Relaxed crystal structures

Mg2WSe5 (P-6m2), relaxed in r2SCAN+rVV10:
{"group": "P-6m2", "cell": {"a": 3.438, "c": 16.723}, "sites": [["Mg", "2g", 0, 0, 0.3936], ["W", "1a", 0, 0, 0], ["Se", "1d", "1/3", "2/3", 0.5], ["Se", "2h", "1/3", "2/3", 0.0965], ["Se", "2i", "2/3", "1/3", 0.2895]]}

Mg2WSe5 (Pnnm), relaxed in r2SCAN+rVV10:
{"group": "Pnnm", "cell": {"a": 10.901, "b": 11.35, "c": 7.79}, "sites": [["Mg", "4e", 0, 0, 0.2119], ["Mg", "4g", 0.3838, 0.1639, 0.5], ["W", "4g", 0.2635, 0.2578, 0], ["Se", "4g", 0.3785, 0.3802, 0.5], ["Se", "4g", 0.4558, 0.3446, 0], ["Se", "4g", 0.1149, 0.4071, 0], ["Se", "8h", 0.2336, 0.133, 0.2322]]}

MgWSe4 (I-4), relaxed in r2SCAN+rVV10:
{"group": "I-4", "cell": {"a": 5.703, "c": 10.606}, "sites": [["W", "2a", 0, 0, 0], ["Mg", "2c", 0, 0.5, 0.25], ["Se", "8g", 0.2612, 0.2172, 0.1207]]}

Mg2WSe5 (P-1), relaxed in r2SCAN+rVV10:
{"group": "P-1", "cell": {"a": 5.631, "b": 8.705, "c": 38.958, "alpha": 90.27, "beta": 84.18, "gamma": 71.02}, "sites": [["Mg", "2i", 0.7222, 0.0069, 0.0354], ["Mg", "2i", 0.0558, 0.3394, 0.0333], ["Mg", "2i", 0.3887, 0.673, 0.0354], ["Se", "2i", 0.2235, 0.0055, 0.0346], ["Se", "2i", 0.5549, 0.3403, 0.0348], ["Se", "2i", 0.8882, 0.6739, 0.0355], ["Se", "2i", 0.6688, 0.0192, 0.1055], ["Se", "2i", 0.0024, 0.3513, 0.1022], ["Se", "2i", 0.3313, 0.6891, 0.1056], ["Mg", "2i", 0.1695, 0.0193, 0.1041], ["Mg", "2i", 0.4968, 0.3523, 0.1048], ["Mg", "2i", 0.8317, 0.6885, 0.106], ["Mg", "2i", 0.6111, 0.0306, 0.1766], ["Mg", "2i", -0.0755, 0.3726, 0.1686], ["Mg", "2i", 0.2769, 0.6861, 0.1757], ["Se", "2i", 0.1136, 0.0431, 0.1753], ["Se", "2i", 0.4491, 0.3607, 0.1739], ["Se", "2i", 0.7753, 0.6976, 0.175], ["Mg", "2i", -0.004, 0.1123, 0.2414], ["Se", "2i", 0.6018, 1.0384, 0.25], ["Se", "2i", 0.2391, 0.2444, 0.2771], ["Se", "2i", 0.012, 0.448, 0.2368], ["Se", "2i", 0.7535, 0.6034, 0.2844], ["Se", "2i", 0.0862, 0.7012, 0.2962], ["Se", "2i", 0.1834, 0.8021, 0.2433], ["W", "2i", 0.402, -0.0161, 0.4148], ["W", "2i", 0.801, 0.1844, 0.4148], ["W", "2i", 0.203, 0.3833, 0.4148], ["W", "2i", 0.6006, 0.5836, 0.4147], ["W", "2i", 1.0015, 0.7847, 0.4146], ["Se", "2i", 0.7695, -0.023, 0.3714], ["Se", "2i", 0.1703, 0.1756, 0.3715], ["Se", "2i", 0.5702, 0.3755, 0.3712], ["Se", "2i", 0.9701, 0.5751, 0.3719], ["Se", "2i", 0.3707, 0.7761, 0.3713], ["Se", "2i", 0.7013, -0.0077, 0.4581], ["Se", "2i", 0.1014, 0.192, 0.4581], ["Se", "2i", 0.5013, 0.3923, 0.4581], ["Se", "2i", 0.9012, 0.5924, 0.4579], ["Se", "2i", 0.3012, 0.7921, 0.458]]}

Mg2WSe5 (Pca21), relaxed in r2SCAN+rVV10:
{"group": "Pca2_1", "cell": {"a": 6.564, "b": 19.412, "c": 5.923}, "sites": [["Mg", "4a", 0.0562, 0.0608, 0], ["Se", "4a", 0.4432, 0.0646, -0.0599], ["Mg", "4a", 0.4671, 0.1962, 0.0241], ["Se", "4a", 0.8894, 0.182, 0.9238], ["Se", "4a", 0.1052, 0.253, 0.146], ["W", "4a", 0.1244, 0.4998, 0.0874], ["Se", "4a", 0.1255, 0.4153, 0.4192], ["Se", "4a", 0.6262, 0.4151, 0.4177]]}

Mg2WSe5 (Pc), relaxed in r2SCAN+rVV10:
{"group": "Pc", "cell": {"a": 37.218, "b": 6.581, "c": 5.972, "beta": 92.99}, "sites": [["Mg", "2a", 0.1846, 0.8087, 0], ["Se", "2a", 0.1877, 0.1935, 0.9359], ["Mg", "2a", 0.2561, 0.2193, 0.0451], ["Se", "2a", 0.248, 0.6407, 0.9418], ["Se", "2a", 0.285, 0.8557, 0.1755], ["Mg", "2a", 0.124, 0.3188, -0.0096], ["Se", "2a", 0.1189, 0.6987, 0.9182], ["Mg", "2a", 0.0472, 0.7444, -0.0271], ["Se", "2a", 0.0628, 0.1422, 0.8787], ["Se", "2a", 0.025, 0.3609, 0.0743], ["Mg", "2a", 0.8172, 0.3088, -0.1192], ["Se", "2a", 0.8141, 0.6935, 0.8146], ["Mg", "2a", 0.7456, 0.7193, -0.1206], ["Se", "2a", 0.7539, 0.1406, 0.7812], ["Se", "2a", 0.7168, 0.3551, -0.0092], ["Mg", "2a", 0.8778, 0.8188, -0.0895], ["Se", "2a", 0.8829, 0.1987, 0.8415], ["Mg", "2a", 0.9546, 0.2444, -0.0571], ["Se", "2a", 0.939, 0.6422, 0.8385], ["Se", "2a", 0.9768, 0.8609, 0.0587], ["W", "2a", 0.4135, 0.8743, 0.1572], ["W", "2a", 0.4136, 0.3751, 0.1571], ["Se", "2a", 0.3695, 0.8754, 0.4745], ["Se", "2a", 0.3693, 0.3757, 0.4728], ["Se", "2a", 0.4577, 0.8754, 0.5024], ["Se", "2a", 0.4578, 0.3751, 0.5022], ["W", "2a", 0.5888, 0.125, 1.0496], ["W", "2a", 0.5888, 0.6256, 1.0515], ["Se", "2a", 0.5446, 0.1245, 0.705], ["Se", "2a", 0.5447, 0.625, 0.7059], ["Se", "2a", 0.6331, 0.1236, 0.7331], ["Se", "2a", 0.6328, 0.6252, 0.7352]]}

Mg2WSe5 (P1), relaxed in r2SCAN+rVV10:
{"group": "P1", "cell": {"a": 5.583, "b": 8.682, "c": 38.395, "alpha": 93.08, "beta": 91.96, "gamma": 71.2}, "sites": [["Se", "1a", 0.064, 0.067, 0.984], ["Mg", "1a", 0.3681, 0.365, 0.0085], ["Mg", "1a", 0.6888, 0.7089, 0.0028], ["Se", "1a", 0.4987, 0.0345, -0.0007], ["Se", "1a", 0.8702, 0.3444, 0.0035], ["Se", "1a", 0.2061, 0.6692, -0.002], ["Se", "1a", 0.0284, 0.0225, 0.0754], ["Se", "1a", 0.3688, 0.3585, 0.0753], ["Se", "1a", 0.7054, 0.6849, 0.0702], ["Mg", "1a", 0.524, 0.0259, 0.074], ["Mg", "1a", 0.8769, 0.3443, 0.0754], ["Mg", "1a", 0.1986, 0.6991, 0.0699], ["Mg", "1a", 0.0421, 0.0353, 0.1437], ["Mg", "1a", 0.3778, 0.3729, 0.1457], ["Mg", "1a", 0.7112, 0.7051, 0.1444], ["Se", "1a", 0.542, 0.0361, 0.1443], ["Se", "1a", 0.8759, 0.3756, 0.1448], ["Se", "1a", 0.2123, 0.7017, 0.1433], ["Se", "1a", 0.0515, 0.0528, 0.2144], ["Se", "1a", 0.3867, 0.3853, 0.2153], ["Se", "1a", 0.7192, 0.7196, 0.2149], ["Mg", "1a", 0.552, 0.052, 0.2151], ["Mg", "1a", 0.8864, 0.3865, 0.2156], ["Mg", "1a", 0.2193, 0.7194, 0.2145], ["Mg", "1a", 0.0617, 0.0671, 0.2844], ["Mg", "1a", 0.3951, 0.4017, 0.2859], ["Mg", "1a", 0.728, 0.7334, 0.2854], ["Se", "1a", 0.5618, 0.0675, 0.2856], ["Se", "1a", 0.8955, 0.4008, 0.286], ["Se", "1a", 0.2278, 0.7341, 0.2855], ["Se", "1a", 0.0715, 0.0822, 0.3543], ["Se", "1a", 0.4034, 0.4182, 0.3564], ["Se", "1a", 0.7372, 0.7463, 0.356], ["Mg", "1a", 0.5724, 0.0822, 0.3567], ["Mg", "1a", 0.9056, 0.4155, 0.3581], ["Mg", "1a", 0.235, 0.7501, 0.3574], ["Mg", "1a", 0.0822, 0.0965, 0.4222], ["Mg", "1a", 0.4168, 0.4321, 0.4258], ["Mg", "1a", 0.7404, 0.761, 0.4252], ["Se", "1a", 0.5828, 0.097, 0.4258], ["Se", "1a", 0.917, 0.4272, 0.4298], ["Se", "1a", 0.2396, 0.7677, 0.4289], ["Se", "1a", 0.7888, 0.2752, 0.5101], ["Se", "1a", 0.3781, 0.4192, 0.5026], ["Se", "1a", 0.371, 0.6349, 0.5506], ["Se", "1a", 0.7648, 0.6429, 0.5498], ["Se", "1a", 0.7463, 0.831, 0.5004], ["Se", "1a", 0.3293, 0.967, 0.5049], ["Se", "1a", 0.3534, 1.1285, 0.5599], ["Se", "1a", 0.7569, 0.1303, 0.5628], ["W", "1a", 0.3568, 0.0037, 0.6884], ["W", "1a", 0.7561, 0.2041, 0.6885], ["W", "1a", 0.157, 0.404, 0.6885], ["W", "1a", 0.5567, 0.604, 0.6883], ["W", "1a", 0.9576, 0.8035, 0.6885], ["Se", "1a", 0.6973, 0.0129, 0.7323], ["Se", "1a", 0.0971, 0.213, 0.7323], ["Se", "1a", 0.4971, 0.4135, 0.7324], ["Se", "1a", 0.8968, 0.6131, 0.7323], ["Se", "1a", 0.2975, 0.8131, 0.7323], ["Se", "1a", 0.6869, -0.006, 0.6448], ["Se", "1a", 0.085, 0.1952, 0.6448], ["Se", "1a", 0.4852, 0.3948, 0.6445], ["Se", "1a", 0.8866, 0.5942, 0.6446], ["Se", "1a", 0.2857, 0.795, 0.6444], ["W", "1a", 0.7123, 0.04, 0.8608], ["W", "1a", 0.111, 0.2401, 0.861], ["W", "1a", 0.5111, 0.4404, 0.8612], ["W", "1a", 0.9121, 0.6399, 0.8612], ["W", "1a", 0.3113, 0.8404, 0.8613], ["Se", "1a", 0.3709, 0.0305, 0.8171], ["Se", "1a", 0.7705, 0.2317, 0.8171], ["Se", "1a", 0.1711, 0.4311, 0.8173], ["Se", "1a", 0.5714, 0.6312, 0.8174], ["Se", "1a", 0.9723, 0.8301, 0.8172], ["Se", "1a", 0.384, 0.05, 0.9046], ["Se", "1a", 0.7815, 0.2493, 0.9048], ["Se", "1a", 0.1828, 0.4483, 0.9051], ["Se", "1a", 0.5832, 0.6495, 0.9053], ["Se", "1a", 0.9813, 0.8498, 0.9049]]}

Mg2WSe5 (P1), relaxed in r2SCAN+rVV10:
{"group": "P1", "cell": {"a": 5.595, "b": 8.682, "c": 39.251, "alpha": 87.66, "beta": 87.79, "gamma": 71.12}, "sites": [["Se", "1a", 0.51, 0.036, 0.94], ["Se", "1a", 0.8271, 0.3333, 0.9271], ["Se", "1a", 0.2595, 0.3091, 0.9269], ["Mg", "1a", 0.1912, 0.3712, -0.0063], ["Mg", "1a", 0.5269, 0.6967, -0.0076], ["Se", "1a", 0.2735, 0.017, -0.0094], ["Se", "1a", 0.689, 0.376, -0.0142], ["Se", "1a", 0.0292, 0.6817, -0.0135], ["Se", "1a", -0.1045, 0.0109, 0.0579], ["Se", "1a", 0.2273, 0.3391, 0.0596], ["Se", "1a", 0.5504, 0.6639, 0.059], ["Mg", "1a", 0.4105, 0.0076, 0.0582], ["Mg", "1a", 0.7329, 0.3301, 0.0634], ["Mg", "1a", 0.0388, 0.683, 0.054], ["Mg", "1a", -0.1167, -0.007, 0.1263], ["Mg", "1a", 0.209, 0.3313, 0.129], ["Mg", "1a", 0.5379, 0.6636, 0.1282], ["Se", "1a", 0.3798, -0.0038, 0.1273], ["Se", "1a", 0.7095, 0.3299, 0.1297], ["Se", "1a", 0.0398, 0.6617, 0.1269], ["Se", "1a", -0.1359, -0.0142, 0.1963], ["Se", "1a", 0.1969, 0.319, 0.1974], ["Se", "1a", 0.5281, 0.653, 0.197], ["Mg", "1a", 0.3643, -0.0142, 0.1967], ["Mg", "1a", 0.6971, 0.3185, 0.1983], ["Mg", "1a", 0.0276, 0.6535, 0.1964], ["Mg", "1a", -0.1511, -0.0245, 0.2649], ["Mg", "1a", 0.1833, 0.3103, 0.2663], ["Mg", "1a", 0.5163, 0.6424, 0.2657], ["Se", "1a", 0.3482, -0.0236, 0.2659], ["Se", "1a", 0.6834, 0.3091, 0.2667], ["Se", "1a", 0.016, 0.6426, 0.2661], ["Se", "1a", -0.168, -0.0338, 0.3337], ["Se", "1a", 0.1697, 0.3005, 0.3352], ["Se", "1a", 0.5033, 0.6322, 0.3346], ["Mg", "1a", 0.3305, -0.0339, 0.335], ["Mg", "1a", 0.6717, 0.2985, 0.337], ["Mg", "1a", 0.0038, 0.6329, 0.3363], ["Mg", "1a", -0.1865, -0.0424, 0.4004], ["Mg", "1a", 0.1704, 0.2934, 0.4032], ["Mg", "1a", 0.5064, 0.6152, 0.4017], ["Se", "1a", 0.3114, -0.0392, 0.4035], ["Se", "1a", 0.6589, 0.2863, 0.4064], ["Se", "1a", -0.0125, 0.6261, 0.4058], ["Se", "1a", 0.3667, 0.0649, 0.5138], ["Se", "1a", 0.0714, 0.2347, 0.4732], ["Se", "1a", 0.392, 0.5113, 0.5104], ["Se", "1a", 1.0124, 0.4582, 0.5088], ["Se", "1a", 0.3424, 0.7221, 0.4656], ["Se", "1a", 0.6333, 0.8491, 0.4847], ["W", "1a", 0.213, -0.0471, 0.636], ["W", "1a", 0.6143, 0.1526, 0.6361], ["W", "1a", 0.0132, 0.3526, 0.6359], ["W", "1a", 0.413, 0.5533, 0.636], ["W", "1a", 0.8148, 0.7522, 0.6361], ["Se", "1a", 0.5395, -0.0536, 0.6789], ["Se", "1a", -0.0602, 0.1468, 0.6789], ["Se", "1a", 0.3391, 0.3468, 0.6788], ["Se", "1a", 0.7395, 0.5463, 0.6789], ["Se", "1a", 0.14, 0.7467, 0.679], ["Se", "1a", 0.5579, -0.0419, 0.5934], ["Se", "1a", -0.0441, 0.159, 0.593], ["Se", "1a", 0.3574, 0.3583, 0.5933], ["Se", "1a", 0.7558, 0.5596, 0.5932], ["Se", "1a", 0.1563, 0.7594, 0.593], ["W", "1a", 0.5122, -0.0717, 0.8049], ["W", "1a", -0.0872, 0.1274, 0.8046], ["W", "1a", 0.3137, 0.3286, 0.8048], ["W", "1a", 0.7116, 0.5294, 0.8047], ["W", "1a", 0.1123, 0.7287, 0.8049], ["Se", "1a", 0.1873, -0.066, 0.7619], ["Se", "1a", 0.5862, 0.1343, 0.7619], ["Se", "1a", -0.0132, 0.3346, 0.762], ["Se", "1a", 0.3862, 0.5349, 0.7619], ["Se", "1a", 0.7866, 0.735, 0.762], ["Se", "1a", 0.1693, -0.0776, 0.8479], ["Se", "1a", 0.5708, 0.1218, 0.8477], ["Se", "1a", -0.0312, 0.322, 0.847], ["Se", "1a", 0.3698, 0.5229, 0.8477], ["Se", "1a", 0.7694, 0.7222, 0.8479]]}

Mg2WSe5 (P1), relaxed in r2SCAN+rVV10:
{"group": "P1", "cell": {"a": 5.584, "b": 8.655, "c": 39.904, "alpha": 89.66, "beta": 92.97, "gamma": 71.09}, "sites": [["Se", "1a", 0.05, 0.065, 0.982], ["Mg", "1a", 0.3639, 0.3538, 0.0061], ["Mg", "1a", 0.6907, 0.7012, 0.0013], ["Se", "1a", 0.4891, 0.0277, 0.9966], ["Se", "1a", 0.862, 0.3362, 0.0011], ["Se", "1a", 0.2036, 0.6623, 0.9964], ["Se", "1a", 0.0449, -0.009, 0.0706], ["Se", "1a", 0.3843, 0.3267, 0.0704], ["Se", "1a", 0.7215, 0.6553, 0.0659], ["Mg", "1a", 0.5395, -0.0052, 0.0692], ["Mg", "1a", 0.8921, 0.3129, 0.0704], ["Mg", "1a", 0.2155, 0.6689, 0.0654], ["Mg", "1a", 0.0779, -0.0181, 0.1365], ["Mg", "1a", 0.4138, 0.3184, 0.1381], ["Mg", "1a", 0.7479, 0.6514, 0.1371], ["Se", "1a", 0.5781, -0.0175, 0.137], ["Se", "1a", 0.9117, 0.3214, 0.1373], ["Se", "1a", 0.2485, 0.6483, 0.136], ["Se", "1a", 0.1075, -0.0237, 0.2048], ["Se", "1a", 0.4424, 0.309, 0.2051], ["Se", "1a", 0.7758, 0.6426, 0.2048], ["Mg", "1a", 0.608, -0.0247, 0.2054], ["Mg", "1a", 0.9427, 0.3088, 0.2055], ["Mg", "1a", 0.2753, 0.6437, 0.2045], ["Mg", "1a", 0.1376, -0.0323, 0.2731], ["Mg", "1a", 0.471, 0.3014, 0.2726], ["Mg", "1a", 0.8042, 0.6351, 0.2723], ["Se", "1a", 0.6376, -0.0319, 0.2734], ["Se", "1a", 0.9715, 0.3009, 0.2733], ["Se", "1a", 0.3044, 0.635, 0.2729], ["Se", "1a", 0.1674, -0.04, 0.3415], ["Se", "1a", 0.4995, 0.2939, 0.34], ["Se", "1a", 0.8332, 0.6265, 0.3399], ["Mg", "1a", 0.6679, -0.0402, 0.3428], ["Mg", "1a", 1.0015, 0.2921, 0.3422], ["Mg", "1a", 0.3336, 0.6278, 0.342], ["Mg", "1a", 0.1936, -0.048, 0.4092], ["Mg", "1a", 0.5296, 0.2835, 0.4053], ["Mg", "1a", 0.8607, 0.6217, 0.4052], ["Se", "1a", 0.6972, -0.0481, 0.4106], ["Se", "1a", 1.0254, 0.2896, 0.4105], ["Se", "1a", 0.3631, 0.6143, 0.4103], ["Se", "1a", 0.9649, -0.0697, 0.5852], ["Se", "1a", 0.8415, 0.1725, 0.5528], ["Se", "1a", 1.0804, 0.696, 0.5527], ["Se", "1a", 0.401, 0.2435, 0.5429], ["Se", "1a", 0.7098, 0.6275, 0.5427], ["Se", "1a", 0.3361, 0.188, 0.4864], ["Se", "1a", 0.5822, 0.6963, 0.4863], ["Se", "1a", 0.2336, -0.0574, 0.4846], ["W", "1a", 0.1946, -0.0831, 0.6983], ["W", "1a", 0.5934, 0.1167, 0.6983], ["W", "1a", 0.9946, 0.3178, 0.6984], ["W", "1a", 0.3955, 0.5159, 0.6984], ["W", "1a", 0.7932, 0.7171, 0.6983], ["Se", "1a", 0.5097, -0.0781, 0.6559], ["Se", "1a", 0.9102, 0.123, 0.6564], ["Se", "1a", 0.3106, 0.3218, 0.6559], ["Se", "1a", 0.7105, 0.522, 0.6559], ["Se", "1a", 0.1114, 0.7206, 0.6564], ["Se", "1a", 0.5466, -0.088, 0.7406], ["Se", "1a", 0.9465, 0.1122, 0.7405], ["Se", "1a", 0.3472, 0.3117, 0.7407], ["Se", "1a", 0.7469, 0.5123, 0.7407], ["Se", "1a", 0.1467, 0.7118, 0.7405], ["W", "1a", 0.598, -0.1026, 0.8645], ["W", "1a", 0.9985, 0.0974, 0.8647], ["W", "1a", 0.3981, 0.2976, 0.8645], ["W", "1a", 0.7978, 0.4973, 0.8646], ["W", "1a", 0.1978, 0.6971, 0.8647], ["Se", "1a", 0.2453, -0.098, 0.8224], ["Se", "1a", 0.6461, 0.1022, 0.8223], ["Se", "1a", 1.0454, 0.3022, 0.8223], ["Se", "1a", 0.4453, 0.5027, 0.8223], ["Se", "1a", 0.8457, 0.7021, 0.8224], ["Se", "1a", 0.2823, -0.1081, 0.9069], ["Se", "1a", 0.6817, 0.0927, 0.9067], ["Se", "1a", 1.0827, 0.2927, 0.9069], ["Se", "1a", 0.482, 0.492, 0.907], ["Se", "1a", 0.8802, 0.6925, 0.907]]}

Mg2WSe5 (P2), relaxed in r2SCAN+rVV10:
{"group": "P2", "cell": {"a": 6.42, "b": 5.736, "c": 22.846, "beta": 85.29}, "sites": [["Se", "1a", 0, 0, 0], ["Se", "1c", 0.5, 0.4927, 0], ["Mg", "2e", 0.2313, 0.2462, 0.0644], ["Mg", "2e", 0.7319, 0.7464, 0.0617], ["Se", "2e", 0.4684, -0.0062, 0.1262], ["Se", "2e", -0.0421, 0.4988, 0.126], ["Mg", "2e", 0.6942, 0.2469, 0.1905], ["Mg", "2e", 0.1948, 0.7465, 0.1871], ["Se", "2e", -0.0616, -0.0009, 0.2507], ["Se", "2e", 0.4151, 0.4948, 0.2506], ["Se", "2e", 0.1636, 0.2448, 0.3019], ["W", "1b", 0, 0.6293, 0.5], ["W", "1d", 0.5, 0.6328, 0.5], ["W", "2e", 0.2511, 0.1308, 0.5], ["Se", "2e", 0.0211, -0.0385, 0.4266], ["Se", "2e", 0.5216, -0.0371, 0.4258], ["Se", "2e", 0.2725, 0.4628, 0.4267], ["Se", "2e", 0.771, 0.4624, 0.426]]}

Mg2WSe5 (P2), relaxed in r2SCAN+rVV10:
{"group": "P2", "cell": {"a": 5.72, "b": 6.447, "c": 44.392, "beta": 91.26}, "sites": [["Se", "1a", 0, 0, 0], ["Se", "1c", 0.5, 0.4999, 0], ["Mg", "2e", 0.2553, 0.2501, 0.0324], ["Mg", "2e", 0.7557, 0.7498, 0.0323], ["Se", "2e", 0.5109, -0.0002, 0.0646], ["Se", "2e", 0.0112, 0.5001, 0.0648], ["Mg", "2e", 0.7661, 0.2497, 0.097], ["Mg", "2e", 0.2671, 0.7502, 0.0971], ["Se", "2e", 0.0218, 0.0002, 0.1293], ["Se", "2e", 0.5221, 0.4995, 0.1294], ["Mg", "2e", 0.2753, 0.2511, 0.1618], ["Mg", "2e", 0.7782, 0.7492, 0.1616], ["Se", "2e", 0.5357, 0.002, 0.1935], ["Se", "2e", 0.0378, 0.5047, 0.1946], ["Mg", "2e", 0.7802, 0.2666, 0.2265], ["Mg", "2e", 0.2932, 0.7648, 0.2272], ["Se", "2e", -0.0472, -0.0535, 0.255], ["Se", "2e", 0.4569, 0.4472, 0.2558], ["Se", "2e", 0.0934, 0.0563, 0.3033], ["Se", "2e", 0.7477, 0.5307, 0.2936], ["Se", "2e", 0.7554, 0.2145, 0.3199], ["W", "2e", 0.8201, 0.2125, 0.4253], ["W", "2e", 0.8207, 0.7123, 0.4255], ["W", "2e", 0.3199, -0.0381, 0.4255], ["W", "2e", 0.3198, 0.4626, 0.4256], ["Se", "2e", 0.1468, 0.2124, 0.3877], ["Se", "2e", 0.1455, 0.712, 0.3876], ["Se", "2e", 0.6453, -0.0386, 0.3877], ["Se", "2e", 0.6443, 0.4635, 0.3878], ["Se", "2e", 0.158, 0.2121, 0.4633], ["Se", "2e", 0.1584, 0.7124, 0.4634], ["Se", "2e", 0.6586, -0.0373, 0.4633], ["Se", "2e", 0.6587, 0.4621, 0.4633]]}

Mg2WSe5 (P21/c), relaxed in r2SCAN+rVV10:
{"group": "P2_1/c", "cell": {"a": 37.286, "b": 6.58, "c": 5.964, "beta": 92.68}, "sites": [["Mg", "4e", 0.0347, 0.0723, 0.314], ["Mg", "4e", 0.0949, 0.5788, 0.3419], ["Mg", "4e", 0.1734, 0.005, 0.3748], ["Mg", "4e", 0.2584, 0.5261, 0.3916], ["W", "4e", 0.4117, 0.1249, 0.2352], ["W", "4e", 0.4117, 0.6243, 0.2332], ["Se", "4e", 0.0313, 0.0434, 0.755], ["Se", "4e", 0.1004, 0.5425, 0.7723], ["Se", "4e", 0.1555, 0.106, 0.7687], ["Se", "4e", 0.1921, 0.6176, 0.4888], ["Se", "4e", 0.245, 0.1097, 0.4919], ["Se", "4e", 0.2844, 0.5979, 0.788], ["Se", "4e", 0.3674, 0.1264, 0.5533], ["Se", "4e", 0.3678, 0.625, 0.5509], ["Se", "4e", 0.4558, 0.1256, 0.5783], ["Se", "4e", 0.4557, 0.625, 0.5773]]}
